Relaxed structures: Fm-3m CaO(100) on R3m GeTe(11-20)

9 cells of CaO(100) on 4 of GeTe(11-20), with [011] along [4-40-1]; the film is strained by +2.0% and −1.7% in the plane and +0.2% along its normal. The learned potential PET-MAD placed the film on the substrate, for up to three pairs of terminations. DFT then relaxed up to 6 Å on each side of the interface, with the rest of the substrate held and the rest of the film rigid, and the same atoms of each slab alone.

The interface (72 Ca, 44 Ge, 72 O and 44 Te atoms), relaxed in r2SCAN+rVV10:
232
Lattice="-8.358 6.0019 0 -8.92 -6.0019 0 0 0 56" pbc="T T F"
Te -9.135 -3.241 7.562
Te -13.173 2.761 7.562
Te -8.854 2.761 7.562
Te -4.534 2.761 7.562
Ge -13.258 0.068 7.831
Ge -8.939 0.068 7.831
Ge -4.619 0.068 7.831
Ge -0.3 0.068 7.831
Ge -11.16 -3.065 9.442
Ge -6.84 -3.065 9.442
Ge -10.879 2.937 9.442
Ge -6.559 2.937 9.442
Te -15.475 -0.219 9.635
Te -11.156 -0.219 9.635
Te -6.836 -0.219 9.635
Te -2.517 -0.219 9.635
Te -9.098 -3.207 11.829
Te -4.778 -3.207 11.829
Te -8.817 2.794 11.829
Te -4.497 2.795 11.829
Ge -9.007 -5.924 11.908
Ge -13.045 0.078 11.908
Ge -8.726 0.078 11.908
Ge -4.406 0.078 11.908
Ge -10.958 -3.014 13.892
Ge -6.638 -3.014 13.892
Te -15.426 -0.207 13.892
Te -11.106 -0.207 13.892
Te -6.787 -0.207 13.892
Te -2.467 -0.207 13.892
Ge -10.677 2.988 13.892
Ge -6.358 2.988 13.892
Te -9.087 -3.208 15.98
Te -4.768 -3.208 15.98
Ge -12.977 -0.013 15.98
Ge -8.658 -0.013 15.98
Ge -4.338 -0.013 15.98
Ge -0.019 -0.013 15.98
Te -8.806 2.794 15.98
Te -4.487 2.794 15.98
Ge -10.958 -3.014 18.069
Ge -6.638 -3.014 18.069
Te -15.426 -0.207 18.069
Te -11.106 -0.207 18.069
Te -6.787 -0.207 18.069
Te -2.467 -0.207 18.069
Ge -10.677 2.988 18.069
Ge -6.358 2.988 18.069
Te -9.087 -3.208 20.157
Te -4.768 -3.208 20.157
Ge -12.977 -0.013 20.157
Ge -8.658 -0.013 20.157
Ge -4.338 -0.013 20.157
Ge -0.019 -0.013 20.157
Te -8.806 2.794 20.157
Te -4.487 2.794 20.157
Ge -10.958 -3.014 22.245
Ge -6.638 -3.014 22.245
Te -15.426 -0.207 22.245
Te -11.106 -0.207 22.245
Te -6.787 -0.207 22.245
Te -2.467 -0.207 22.245
Ge -10.677 2.988 22.245
Ge -6.358 2.988 22.245
Ge -9.026 -5.92 24.187
Ge -4.461 0.048 24.249
Te -9.103 -3.203 24.285
Te -4.792 -3.199 24.312
Ge -13.036 0.065 24.259
Ge -8.65 0.054 24.321
Te -8.832 2.771 24.348
Te -4.526 2.784 24.312
Te -15.505 -0.179 26.449
Te -11.245 -0.168 26.403
Ge -11.145 -2.996 26.477
Ge -6.78 -2.98 26.53
Te -2.463 -0.196 26.479
Ge -10.8 2.909 26.55
Ge -6.507 2.938 26.499
Te -6.804 -0.175 26.625
Ge -13.273 0.058 28.222
Ge -4.573 0.097 28.264
Ge -0.295 0.184 28.293
Te -9.187 -3.156 28.368
Te -4.523 2.778 28.384
Te -4.881 -3.262 28.462
Te -8.859 2.849 28.471
Ge -9.293 0.292 29.228
O -9.287 0.446 31.06
Ca -6.168 -3.88 31.539
Ca -8.925 -2.02 31.543
Ca -4.112 -1.248 31.533
Ca -6.756 0.799 31.546
Ca -2.078 1.446 31.532
O -6.559 -1.538 31.639
O -1.717 -0.871 31.643
O -14.156 -0.218 31.636
Ca -11.868 0.092 31.554
Ca -9.709 2.881 31.553
Ca -4.857 3.445 31.562
Ca -7.638 5.432 31.552
O -8.549 -4.257 31.67
O -11.342 -2.194 31.655
O -4.467 1.091 31.656
O -12.05 2.418 31.674
O -7.261 3.088 31.672
O -6.155 -3.895 33.948
Ca -11.359 -2.23 33.94
O -8.947 -1.86 33.914
Ca -6.522 -1.562 33.937
O -4.112 -1.227 33.944
Ca -1.702 -0.883 33.949
O -11.689 0.111 33.915
O -6.937 0.765 33.913
O -2.065 1.442 33.945
Ca -12.103 2.444 33.949
O -9.674 2.741 33.926
Ca -7.265 3.108 33.947
Ca -8.571 -4.239 33.956
Ca -14.165 -0.225 33.955
Ca -9.311 0.44 34
Ca -4.46 1.106 33.956
O -4.849 3.444 33.954
O -7.641 5.439 33.95
O -8.571 -4.228 36.335
Ca -6.156 -3.895 36.335
O -11.357 -2.227 36.335
Ca -8.942 -1.894 36.335
O -6.526 -1.56 36.335
Ca -4.111 -1.227 36.335
O -1.696 -0.894 36.335
O -14.143 -0.227 36.335
Ca -11.728 0.107 36.335
O -9.312 0.44 36.335
Ca -6.897 0.774 36.335
O -4.482 1.107 36.335
Ca -2.066 1.44 36.335
O -12.098 2.441 36.335
Ca -9.683 2.774 36.335
O -7.268 3.108 36.335
Ca -4.852 3.441 36.335
Ca -7.638 5.442 36.335
Ca -8.571 -4.228 38.736
O -6.156 -3.895 38.736
Ca -11.357 -2.227 38.736
O -8.942 -1.894 38.736
Ca -6.526 -1.56 38.736
O -4.111 -1.227 38.736
Ca -1.696 -0.894 38.736
Ca -14.143 -0.227 38.736
O -11.728 0.107 38.736
Ca -9.312 0.44 38.736
O -6.897 0.774 38.736
Ca -4.482 1.107 38.736
O -2.066 1.44 38.736
Ca -12.098 2.441 38.736
O -9.683 2.774 38.736
Ca -7.268 3.108 38.736
O -4.852 3.441 38.736
O -7.638 5.442 38.736
O -8.571 -4.228 41.136
Ca -6.156 -3.895 41.136
O -11.357 -2.227 41.136
Ca -8.942 -1.894 41.136
O -6.526 -1.56 41.136
Ca -4.111 -1.227 41.136
O -1.696 -0.894 41.136
O -14.143 -0.227 41.136
Ca -11.728 0.107 41.136
O -9.312 0.44 41.136
Ca -6.897 0.774 41.136
O -4.482 1.107 41.136
Ca -2.066 1.44 41.136
O -12.098 2.441 41.136
Ca -9.683 2.774 41.136
O -7.268 3.108 41.136
Ca -4.852 3.441 41.136
Ca -7.638 5.442 41.136
Ca -8.571 -4.228 43.537
O -6.156 -3.895 43.537
Ca -11.357 -2.227 43.537
O -8.942 -1.894 43.537
Ca -6.526 -1.56 43.537
O -4.111 -1.227 43.537
Ca -1.696 -0.894 43.537
Ca -14.143 -0.227 43.537
O -11.728 0.107 43.537
Ca -9.312 0.44 43.537
O -6.897 0.774 43.537
Ca -4.482 1.107 43.537
O -2.066 1.44 43.537
Ca -12.098 2.441 43.537
O -9.683 2.774 43.537
Ca -7.268 3.108 43.537
O -4.852 3.441 43.537
O -7.638 5.442 43.537
O -8.572 -4.228 45.917
Ca -6.153 -3.894 45.927
O -11.358 -2.228 45.917
Ca -8.939 -1.894 45.927
O -6.528 -1.561 45.917
Ca -4.109 -1.227 45.927
O -1.697 -0.894 45.917
O -14.145 -0.227 45.917
Ca -11.725 0.107 45.927
O -9.314 0.44 45.917
Ca -6.894 0.774 45.927
O -4.483 1.107 45.917
Ca -2.064 1.441 45.927
O -12.1 2.441 45.917
Ca -9.68 2.774 45.927
O -7.269 3.108 45.917
Ca -4.85 3.441 45.927
Ca -7.636 5.442 45.927
Ca -8.57 -4.229 48.29
O -6.156 -3.897 48.26
Ca -11.356 -2.229 48.29
O -8.942 -1.896 48.26
Ca -6.525 -1.562 48.29
O -4.111 -1.229 48.26
Ca -1.694 -0.895 48.29
Ca -14.142 -0.228 48.29
O -11.728 0.104 48.26
Ca -9.311 0.439 48.29
O -6.897 0.771 48.26
Ca -4.48 1.106 48.29
O -2.066 1.438 48.26
Ca -12.097 2.439 48.29
O -9.683 2.772 48.26
Ca -7.266 3.106 48.29
O -4.852 3.439 48.26
O -7.638 5.439 48.26

The strained slab of Fm-3m CaO(100) alone (72 Ca and 72 O atoms), relaxed in r2SCAN+rVV10:
144
Lattice="-8.358 6.0019 0 -8.92 -6.0019 0 0 0 30.24" pbc="T T F"
O -8.593 -4.198 6.797
Ca -6.177 -3.864 6.776
O -11.379 -2.197 6.797
Ca -8.963 -1.864 6.776
O -6.549 -1.53 6.797
Ca -4.133 -1.197 6.776
O -1.718 -0.863 6.797
O -14.165 -0.197 6.797
Ca -11.749 0.137 6.776
O -9.335 0.47 6.797
Ca -6.919 0.804 6.776
O -4.504 1.137 6.797
Ca -2.088 1.471 6.776
O -12.121 2.471 6.797
Ca -9.705 2.804 6.776
O -7.29 3.138 6.797
Ca -4.874 3.471 6.776
Ca -7.66 5.472 6.776
Ca -8.593 -4.197 9.134
O -6.178 -3.864 9.124
Ca -11.379 -2.197 9.134
O -8.964 -1.864 9.124
Ca -6.548 -1.53 9.134
O -4.133 -1.197 9.124
Ca -1.718 -0.863 9.134
Ca -14.165 -0.196 9.134
O -11.75 0.137 9.124
Ca -9.334 0.471 9.134
O -6.919 0.804 9.124
Ca -4.504 1.137 9.134
O -2.088 1.471 9.124
Ca -12.12 2.471 9.134
O -9.705 2.805 9.124
Ca -7.29 3.138 9.134
O -4.874 3.471 9.124
O -7.66 5.472 9.124
O -8.593 -4.197 11.52
Ca -6.178 -3.864 11.52
O -11.379 -2.196 11.52
Ca -8.964 -1.863 11.52
O -6.548 -1.53 11.52
Ca -4.133 -1.196 11.52
O -1.718 -0.863 11.52
O -14.165 -0.196 11.52
Ca -11.75 0.138 11.52
O -9.334 0.471 11.52
Ca -6.919 0.804 11.52
O -4.504 1.138 11.52
Ca -2.088 1.471 11.52
O -12.12 2.472 11.52
Ca -9.705 2.805 11.52
O -7.29 3.139 11.52
Ca -4.874 3.472 11.52
Ca -7.66 5.473 11.52
Ca -8.593 -4.197 13.92
O -6.178 -3.864 13.92
Ca -11.379 -2.196 13.92
O -8.964 -1.863 13.92
Ca -6.548 -1.53 13.92
O -4.133 -1.196 13.92
Ca -1.718 -0.863 13.92
Ca -14.165 -0.196 13.92
O -11.75 0.138 13.92
Ca -9.334 0.471 13.92
O -6.919 0.804 13.92
Ca -4.504 1.138 13.92
O -2.088 1.471 13.92
Ca -12.12 2.472 13.92
O -9.705 2.805 13.92
Ca -7.29 3.139 13.92
O -4.874 3.472 13.92
O -7.66 5.473 13.92
O -8.593 -4.197 16.321
Ca -6.178 -3.864 16.321
O -11.379 -2.196 16.321
Ca -8.964 -1.863 16.321
O -6.548 -1.53 16.321
Ca -4.133 -1.196 16.321
O -1.718 -0.863 16.321
O -14.165 -0.196 16.321
Ca -11.75 0.138 16.321
O -9.334 0.471 16.321
Ca -6.919 0.804 16.321
O -4.504 1.138 16.321
Ca -2.088 1.471 16.321
O -12.12 2.472 16.321
Ca -9.705 2.805 16.321
O -7.29 3.139 16.321
Ca -4.874 3.472 16.321
Ca -7.66 5.473 16.321
Ca -8.593 -4.197 18.722
O -6.178 -3.864 18.722
Ca -11.379 -2.196 18.722
O -8.964 -1.863 18.722
Ca -6.548 -1.53 18.722
O -4.133 -1.196 18.722
Ca -1.718 -0.863 18.722
Ca -14.165 -0.196 18.722
O -11.75 0.138 18.722
Ca -9.334 0.471 18.722
O -6.919 0.804 18.722
Ca -4.504 1.138 18.722
O -2.088 1.471 18.722
Ca -12.12 2.472 18.722
O -9.705 2.805 18.722
Ca -7.29 3.139 18.722
O -4.874 3.472 18.722
O -7.66 5.473 18.722
O -8.595 -4.197 21.101
Ca -6.175 -3.864 21.111
O -11.381 -2.197 21.101
Ca -8.961 -1.863 21.111
O -6.55 -1.53 21.101
Ca -4.131 -1.196 21.111
O -1.719 -0.863 21.101
O -14.167 -0.196 21.101
Ca -11.747 0.138 21.111
O -9.336 0.471 21.101
Ca -6.917 0.805 21.111
O -4.505 1.138 21.101
Ca -2.086 1.472 21.111
O -12.122 2.472 21.101
Ca -9.703 2.805 21.111
O -7.291 3.139 21.101
Ca -4.872 3.472 21.111
Ca -7.658 5.473 21.111
O -6.178 -3.866 23.444
O -8.964 -1.865 23.444
O -4.133 -1.198 23.444
O -11.75 0.135 23.444
O -6.919 0.802 23.444
O -2.089 1.469 23.444
O -9.705 2.803 23.444
O -4.875 3.47 23.444
O -7.661 5.47 23.444
Ca -8.592 -4.199 23.475
Ca -11.378 -2.198 23.475
Ca -6.547 -1.531 23.475
Ca -1.717 -0.864 23.475
Ca -14.164 -0.197 23.475
Ca -9.333 0.47 23.475
Ca -4.503 1.136 23.475
Ca -12.119 2.47 23.475
Ca -7.289 3.137 23.475
